Relaxed structures from a DFT study of the reaction Si2H6(g) → Si2H5* + H* (dissociative adsorption) at two bonded surface atoms (bare Si and bare Si) on otherwise H-covered Si(110)

They can include metastable forms and reference structures, such as a clean host or a free molecule. Learned potentials proposed many of the starting structures, and made any amorphous part.

A slab (H28Si62), relaxed in r2SCAN+rVV10 with the first 24 atoms held:
90
Lattice="11.5311 0 0 0 10.8716 0 0 0 27.5" pbc="T T F"
H 0 0.499 6
H 3.844 0.499 6
H 7.687 0.499 6
H 1.922 3.578 6
H 5.766 3.578 6
H 9.609 3.578 6
H 0 5.934 6
H 3.844 5.934 6
H 7.687 5.934 6
H 1.922 9.014 6
H 5.766 9.014 6
H 9.609 9.014 6
Si 0 1.359 7.217
Si 3.844 1.359 7.217
Si 7.687 1.359 7.217
Si 1.922 2.718 7.217
Si 5.766 2.718 7.217
Si 9.609 2.718 7.217
Si 0 6.795 7.217
Si 3.844 6.795 7.217
Si 7.687 6.795 7.217
Si 1.922 8.154 7.217
Si 5.766 8.154 7.217
Si 9.609 8.154 7.217
Si 0 -0.001 9.13
Si 3.843 0.003 9.134
Si 1.923 4.074 9.131
Si 5.766 4.082 9.127
Si 9.612 4.079 9.129
Si 0.005 5.436 9.132
Si 3.84 5.436 9.129
Si 7.689 5.436 9.131
Si 1.923 9.515 9.129
Si 5.762 9.514 9.13
Si 9.609 9.514 9.129
Si 7.685 10.869 9.127
Si 7.688 1.357 11.046
Si 1.928 2.716 11.049
Si 5.756 2.706 11.036
Si 9.613 2.712 11.042
Si 3.838 6.803 11.042
Si 7.683 6.799 11.048
Si 9.612 8.149 11.045
Si 3.839 1.341 11.07
Si 0.005 1.356 11.05
Si 0.007 6.797 11.052
Si 1.924 8.169 11.056
Si 5.761 8.158 11.052
Si 5.751 4.11 12.944
Si 7.692 10.842 12.947
Si 0.01 0.003 12.975
Si 3.863 0.052 13.043
Si 1.919 4.054 12.98
Si 9.613 4.077 12.956
Si 0.008 5.43 12.967
Si 3.817 5.444 12.959
Si 7.696 5.435 12.966
Si 1.948 9.534 12.978
Si 5.749 9.515 12.973
Si 9.627 9.505 12.964
Si 5.599 2.439 14.581
Si 7.676 1.364 14.844
Si 0.016 1.383 14.878
Si 2 2.655 14.864
Si 9.606 2.711 14.862
Si 0.007 6.798 14.875
Si 3.838 6.809 14.872
Si 7.689 6.805 14.871
Si 5.766 8.145 14.884
Si 9.616 8.14 14.876
Si 1.919 8.156 14.882
Si 3.787 1.124 15.168
H 5.669 3.669 15.933
H 7.608 0.514 16.073
H 11.519 0.502 16.088
H 1.949 3.553 16.064
H 9.587 3.587 16.074
H 0.008 5.929 16.093
H 3.83 5.921 16.078
H 7.698 5.923 16.083
H 1.912 9.006 16.111
H 5.777 9.003 16.108
H 9.609 9.015 16.09
Si 5.997 3.619 17.449
H 7.468 3.451 17.508
H 5.622 4.987 17.886
H 5.35 0.595 18.261
H 3.366 2.051 18.331
Si 4.822 1.94 18.572
H 5.098 2.252 20.004

A slab (H28Si62), relaxed in r2SCAN+rVV10 with the first 24 atoms held:
90
Lattice="11.5311 0 0 0 10.8716 0 0 0 27.5" pbc="T T F"
H 0 0.499 6
H 3.844 0.499 6
H 7.687 0.499 6
H 1.922 3.578 6
H 5.766 3.578 6
H 9.609 3.578 6
H 0 5.934 6
H 3.844 5.934 6
H 7.687 5.934 6
H 1.922 9.014 6
H 5.766 9.014 6
H 9.609 9.014 6
Si 0 1.359 7.217
Si 3.844 1.359 7.217
Si 7.687 1.359 7.217
Si 1.922 2.718 7.217
Si 5.766 2.718 7.217
Si 9.609 2.718 7.217
Si 0 6.795 7.217
Si 3.844 6.795 7.217
Si 7.687 6.795 7.217
Si 1.922 8.154 7.217
Si 5.766 8.154 7.217
Si 9.609 8.154 7.217
Si 3.843 0.003 9.135
Si 1.922 4.074 9.131
Si 5.766 4.082 9.127
Si 9.612 4.079 9.129
Si 0.005 5.438 9.133
Si 3.841 5.435 9.127
Si 7.689 5.436 9.131
Si 1.923 9.515 9.129
Si 5.762 9.514 9.13
Si 9.609 9.512 9.13
Si 0 10.87 9.13
Si 7.686 10.868 9.127
Si 0.005 1.354 11.05
Si 7.688 1.356 11.045
Si 1.927 2.714 11.049
Si 5.756 2.704 11.035
Si 9.613 2.711 11.041
Si 3.839 6.803 11.036
Si 7.682 6.798 11.049
Si 9.611 8.149 11.047
Si 3.839 1.34 11.072
Si 0.008 6.799 11.054
Si 1.926 8.171 11.058
Si 5.761 8.159 11.052
Si 5.748 4.101 12.946
Si 3.817 5.439 12.947
Si 7.691 10.845 12.95
Si 0.011 0.002 12.976
Si 1.919 4.05 12.981
Si 9.613 4.076 12.953
Si 0.009 5.428 12.966
Si 7.693 5.429 12.965
Si 1.952 9.538 12.981
Si 5.747 9.518 12.973
Si 9.626 9.506 12.967
Si 3.866 0.063 13.054
Si 5.592 2.439 14.595
Si 7.674 1.37 14.848
Si 0.018 1.383 14.877
Si 2.004 2.651 14.867
Si 9.609 2.711 14.859
Si 0.007 6.796 14.875
Si 3.838 6.807 14.854
Si 7.689 6.802 14.868
Si 5.766 8.142 14.882
Si 9.616 8.138 14.877
Si 1.919 8.154 14.882
Si 3.786 1.115 15.196
H 5.651 3.734 15.923
H 3.827 5.899 16.046
H 7.615 0.515 16.074
H 11.515 0.503 16.087
H 1.945 3.554 16.065
H 9.597 3.59 16.07
H 0.01 5.929 16.094
H 7.696 5.92 16.082
H 1.918 8.997 16.114
H 5.772 8.996 16.108
H 9.605 9.009 16.093
Si 6.05 3.618 17.416
H 7.529 3.56 17.428
H 5.472 2.334 17.874
H 5.645 6.739 17.955
H 3.707 5.402 18.601
Si 5.186 5.47 18.563
H 5.72 5.36 19.946

A slab (H28Si62), relaxed in r2SCAN+rVV10 with the first 24 atoms held:
90
Lattice="11.5311 0 0 0 10.8716 0 0 0 27.5" pbc="T T F"
H 0 0.499 6
H 3.844 0.499 6
H 7.687 0.499 6
H 1.922 3.578 6
H 5.766 3.578 6
H 9.609 3.578 6
H 0 5.934 6
H 3.844 5.934 6
H 7.687 5.934 6
H 1.922 9.014 6
H 5.766 9.014 6
H 9.609 9.014 6
Si 0 1.359 7.217
Si 3.844 1.359 7.217
Si 7.687 1.359 7.217
Si 1.922 2.718 7.217
Si 5.766 2.718 7.217
Si 9.609 2.718 7.217
Si 0 6.795 7.217
Si 3.844 6.795 7.217
Si 7.687 6.795 7.217
Si 1.922 8.154 7.217
Si 5.766 8.154 7.217
Si 9.609 8.154 7.217
Si 0.001 0 9.13
Si 3.842 0.004 9.136
Si 1.923 4.073 9.13
Si 5.764 4.082 9.126
Si 9.612 4.079 9.131
Si 0.006 5.437 9.133
Si 3.84 5.436 9.129
Si 7.688 5.435 9.128
Si 1.923 9.515 9.13
Si 5.761 9.515 9.129
Si 9.61 9.514 9.128
Si 7.685 10.868 9.125
Si 7.687 1.357 11.042
Si 1.929 2.715 11.048
Si 5.755 2.704 11.035
Si 9.613 2.711 11.044
Si 3.836 6.804 11.042
Si 7.681 6.801 11.041
Si 9.613 8.147 11.042
Si 3.84 1.339 11.077
Si 0.006 1.355 11.05
Si 0.008 6.798 11.053
Si 1.925 8.175 11.062
Si 5.758 8.159 11.051
Si 5.748 4.108 12.942
Si 7.692 10.837 12.938
Si 0.009 0.003 12.977
Si 1.916 4.054 12.977
Si 9.61 4.075 12.959
Si 0.006 5.429 12.966
Si 3.815 5.443 12.956
Si 7.693 5.432 12.953
Si 1.952 9.541 12.987
Si 5.747 9.515 12.974
Si 9.629 9.504 12.959
Si 3.868 0.065 13.064
Si 5.603 2.446 14.586
Si 7.669 1.352 14.833
Si 0.009 1.385 14.878
Si 1.99 2.659 14.863
Si 9.592 2.706 14.866
Si 0.008 6.797 14.875
Si 3.841 6.806 14.871
Si 7.694 6.804 14.853
Si 5.769 8.141 14.884
Si 9.619 8.141 14.871
Si 1.921 8.154 14.886
Si 3.787 1.14 15.201
H 5.849 3.736 15.911
H 7.715 5.902 16.05
H 7.602 0.498 16.058
H 11.518 0.504 16.087
H 1.907 3.568 16.053
H 9.549 3.572 16.086
H 0.006 5.93 16.093
H 3.838 5.912 16.075
H 1.914 8.999 16.117
H 5.783 9 16.106
H 9.603 9.013 16.086
Si 5.512 3.603 17.418
H 4.039 3.489 17.484
H 6.167 2.347 17.849
H 5.876 6.743 17.916
Si 6.344 5.487 18.545
H 7.824 5.442 18.603
H 5.796 5.391 19.925
